Relaxed structures from a DFT study of Mo at the Σ3 (111)[1-10] symmetric tilt grain boundary (coherent twin) in fcc Cu

They can include metastable forms and reference structures, such as a clean host or a free molecule. Learned potentials proposed many of the starting structures, and made any amorphous part.

A bicrystal and its third vector (Cu143Mo), relaxed in r2SCAN:
144
Lattice="7.5851 -4.3793 0 7.5851 4.3793 0 0 0 24.7987" pbc="T T T"
Cu 5.045 -2.182 0.001
Cu 10.1 -2.183 0
Cu 1.251 0.008 0
Cu 3.778 0.008 0
Cu 6.308 0.006 0.001
Cu 8.836 0.009 0.001
Cu 11.363 0.009 0.001
Cu 13.892 0.006 0.001
Cu 7.57 2.198 0.001
Cu 6.309 -2.913 2.067
Cu 8.835 -2.912 2.066
Cu 2.515 -0.723 2.066
Cu 5.042 -0.721 2.065
Cu 7.573 -0.723 2.067
Cu 10.1 -0.724 2.065
Cu 12.627 -0.723 2.067
Cu 3.779 1.468 2.066
Cu 6.306 1.467 2.067
Cu 8.836 1.469 2.067
Cu 11.364 1.469 2.067
Cu 7.573 3.658 2.065
Cu 7.571 -3.64 4.129
Cu 3.779 -1.454 4.129
Cu 8.834 -1.452 4.129
Cu 11.366 -1.452 4.129
Cu 6.302 -1.449 4.123
Cu 2.515 0.738 4.122
Cu 5.044 0.739 4.129
Cu 7.572 0.738 4.129
Cu 10.1 0.731 4.123
Cu 12.628 0.738 4.129
Cu 6.314 2.931 4.123
Cu 8.837 2.926 4.129
Cu 5.039 -2.18 6.196
Cu 7.559 -2.174 6.181
Cu 10.1 -2.181 6.181
Cu 1.25 0.007 6.181
Cu 3.78 0.007 6.181
Cu 6.304 0.01 6.196
Cu 8.835 0.003 6.196
Cu 11.365 0.003 6.196
Cu 13.897 0.01 6.196
Cu 5.057 2.205 6.181
Cu 7.576 2.199 6.196
Cu 10.1 2.182 6.181
Cu 8.817 -2.901 8.226
Cu 2.515 -0.745 8.226
Cu 3.799 1.478 8.226
Cu 6.298 -2.905 8.259
Cu 5.036 -0.718 8.265
Cu 7.561 -0.718 8.259
Cu 10.1 -0.731 8.265
Cu 12.64 -0.718 8.259
Cu 6.317 1.474 8.259
Cu 8.837 1.455 8.259
Cu 11.363 1.455 8.259
Cu 7.579 3.661 8.265
Cu 7.534 -3.641 10.333
Cu 3.797 -1.486 10.333
Cu 6.306 -1.452 10.333
Cu 8.816 -1.42 10.333
Cu 11.385 -1.42 10.333
Mo 2.515 0.737 10.335
Cu 5.082 0.739 10.333
Cu 7.572 0.737 10.331
Cu 10.101 0.735 10.333
Cu 12.629 0.737 10.331
Cu 6.309 2.928 10.333
Cu 8.818 2.893 10.333
Cu 5.052 -2.187 12.411
Cu 7.578 -2.186 12.41
Cu 10.101 -2.16 12.444
Cu 1.232 -0.004 12.444
Cu 3.8 -0.004 12.443
Cu 6.316 0.002 12.41
Cu 8.837 0.016 12.411
Cu 11.365 0.016 12.411
Cu 13.885 0.003 12.411
Cu 5.039 2.194 12.41
Cu 7.564 2.192 12.411
Cu 10.101 2.203 12.41
Cu 7.565 -3.64 14.495
Cu 3.782 -1.46 14.495
Cu 6.305 -1.451 14.476
Cu 8.831 -1.447 14.495
Cu 11.371 -1.447 14.495
Cu 2.516 0.737 14.492
Cu 5.052 0.739 14.495
Cu 7.572 0.737 14.475
Cu 10.101 0.733 14.476
Cu 12.629 0.737 14.476
Cu 6.311 2.929 14.476
Cu 8.835 2.919 14.495
Cu 6.303 -2.908 16.546
Cu 2.515 -0.724 16.55
Cu 5.042 -0.721 16.549
Cu 7.566 -0.72 16.546
Cu 10.101 -0.725 16.549
Cu 12.635 -0.72 16.546
Cu 3.781 1.467 16.55
Cu 6.313 1.471 16.546
Cu 8.837 1.46 16.546
Cu 11.364 1.46 16.546
Cu 7.575 3.658 16.549
Cu 8.836 -2.912 16.55
Cu 5.04 -2.182 18.61
Cu 7.571 -2.182 18.609
Cu 10.1 -2.182 18.611
Cu 1.251 0.007 18.611
Cu 3.78 0.007 18.611
Cu 6.306 0.01 18.609
Cu 8.835 0.004 18.609
Cu 11.366 0.004 18.609
Cu 13.895 0.01 18.609
Cu 5.045 2.197 18.609
Cu 7.576 2.198 18.609
Cu 10.1 2.196 18.609
Cu 7.572 -3.641 20.672
Cu 3.779 -1.452 20.672
Cu 6.307 -1.452 20.673
Cu 8.836 -1.453 20.673
Cu 11.365 -1.453 20.673
Cu 2.515 0.737 20.667
Cu 5.043 0.738 20.672
Cu 7.572 0.737 20.669
Cu 10.1 0.736 20.673
Cu 12.629 0.737 20.669
Cu 6.309 2.928 20.672
Cu 8.837 2.927 20.672
Cu 6.308 -2.914 22.732
Cu 8.838 -2.913 22.731
Cu 2.515 -0.72 22.731
Cu 5.043 -0.722 22.733
Cu 7.574 -0.721 22.732
Cu 10.1 -0.723 22.733
Cu 12.626 -0.721 22.732
Cu 3.777 1.466 22.731
Cu 6.307 1.465 22.732
Cu 8.834 1.469 22.732
Cu 11.366 1.469 22.732
Cu 7.572 3.658 22.733
Cu 7.572 -2.182 24.796
Cu 5.043 2.197 24.796
Cu 10.1 2.198 24.796

A bicrystal and its third vector (Cu71Mo), relaxed in r2SCAN:
72
Lattice="5.0567 4.3793 -0.0034 -2.5284 4.3793 0.0015 -0.016 -0.0005 24.8596" pbc="T T T"
Cu 3.784 4.394 -0.004
Cu 1.253 1.47 2.059
Cu -0.007 3.662 2.059
Cu 2.52 3.658 2.065
Cu 1.255 5.85 2.062
Cu 3.783 5.851 2.064
Cu 2.515 8.035 2.057
Cu -0.013 0.729 4.121
Cu -1.274 2.93 4.116
Cu 1.254 2.925 4.123
Cu -0.011 5.115 4.126
Cu 2.518 5.115 4.127
Cu 1.255 7.303 4.135
Cu -0.02 2.185 6.165
Cu 2.518 2.195 6.19
Cu -1.277 4.381 6.184
Cu 1.257 4.379 6.187
Cu 3.779 4.378 6.204
Cu 2.528 6.576 6.187
Cu 1.238 1.462 8.231
Cu -0.015 3.629 8.231
Cu 1.271 5.848 8.24
Cu 2.517 3.643 8.281
Cu 3.78 5.83 8.266
Cu 2.524 8.031 8.272
Cu -0.031 0.73 10.358
Cu -1.295 2.885 10.359
Cu 1.25 2.914 10.357
Mo -0.013 5.105 10.359
Cu 2.533 5.1 10.359
Cu 1.272 7.322 10.361
Cu -0.015 2.184 12.446
Cu 2.515 2.199 12.484
Cu -1.297 4.359 12.478
Cu 1.261 4.364 12.483
Cu 3.779 4.379 12.452
Cu 2.509 6.556 12.45
Cu -0.024 0.73 14.535
Cu -1.285 2.907 14.539
Cu -0.021 5.104 14.535
Cu 2.517 5.104 14.534
Cu 1.25 7.305 14.535
Cu 1.244 2.916 14.551
Cu 1.239 1.455 16.597
Cu 2.507 3.65 16.6
Cu -0.026 3.651 16.602
Cu 1.244 5.84 16.591
Cu 3.769 5.838 16.606
Cu 2.507 8.031 16.598
Cu -0.026 2.194 18.662
Cu 2.5 2.191 18.658
Cu -1.292 4.382 18.668
Cu 1.239 4.385 18.66
Cu 3.765 4.38 18.661
Cu 2.501 6.575 18.662
Cu -0.034 0.736 20.726
Cu -1.297 2.927 20.733
Cu 1.231 2.925 20.725
Cu -0.032 5.115 20.726
Cu 2.497 5.116 20.72
Cu 1.232 7.304 20.726
Cu 1.224 1.467 22.786
Cu -0.036 3.66 22.789
Cu 2.491 3.662 22.784
Cu 1.23 5.846 22.785
Cu 3.756 5.848 22.786
Cu 2.489 8.038 22.788
Cu 2.505 2.203 24.85
Cu -0.024 2.204 24.854
Cu -1.29 4.392 24.857
Cu 1.241 4.392 24.856
Cu 2.504 6.58 24.852

A bicrystal and its third vector (Cu35Mo), relaxed in r2SCAN:
36
Lattice="3.7926 2.1896 -0.0001 -3.7926 2.1896 0 -0.0005 -0.0007 24.9561" pbc="T T T"
Cu -1.272 1.463 2.051
Cu 1.253 1.468 2.051
Cu -0.005 3.657 2.051
Cu -0.008 0.736 4.119
Cu -1.272 2.926 4.102
Cu 1.256 2.926 4.119
Cu -2.533 2.198 6.175
Cu -0.011 2.198 6.175
Cu 2.52 2.193 6.175
Cu -1.272 1.454 8.246
Cu 1.245 1.473 8.246
Cu 0.003 3.662 8.247
Cu -0.01 0.736 10.403
Mo -1.274 2.926 10.396
Cu 1.254 2.926 10.402
Cu -2.55 2.188 12.554
Cu 0.003 2.188 12.554
Cu 2.519 2.209 12.554
Cu -0.009 0.735 14.639
Cu -1.273 2.925 14.606
Cu 1.255 2.925 14.639
Cu -1.273 1.469 16.689
Cu 1.259 1.463 16.689
Cu -0.013 3.652 16.689
Cu -2.541 2.193 18.751
Cu -0.006 2.193 18.751
Cu 2.519 2.198 18.752
Cu -0.009 0.735 20.814
Cu -1.274 2.924 20.81
Cu 1.255 2.924 20.814
Cu -1.273 1.464 22.874
Cu 1.254 1.465 22.874
Cu -0.008 3.655 22.874
Cu -2.536 2.196 24.94
Cu -0.01 2.196 24.94
Cu 2.52 2.194 24.94
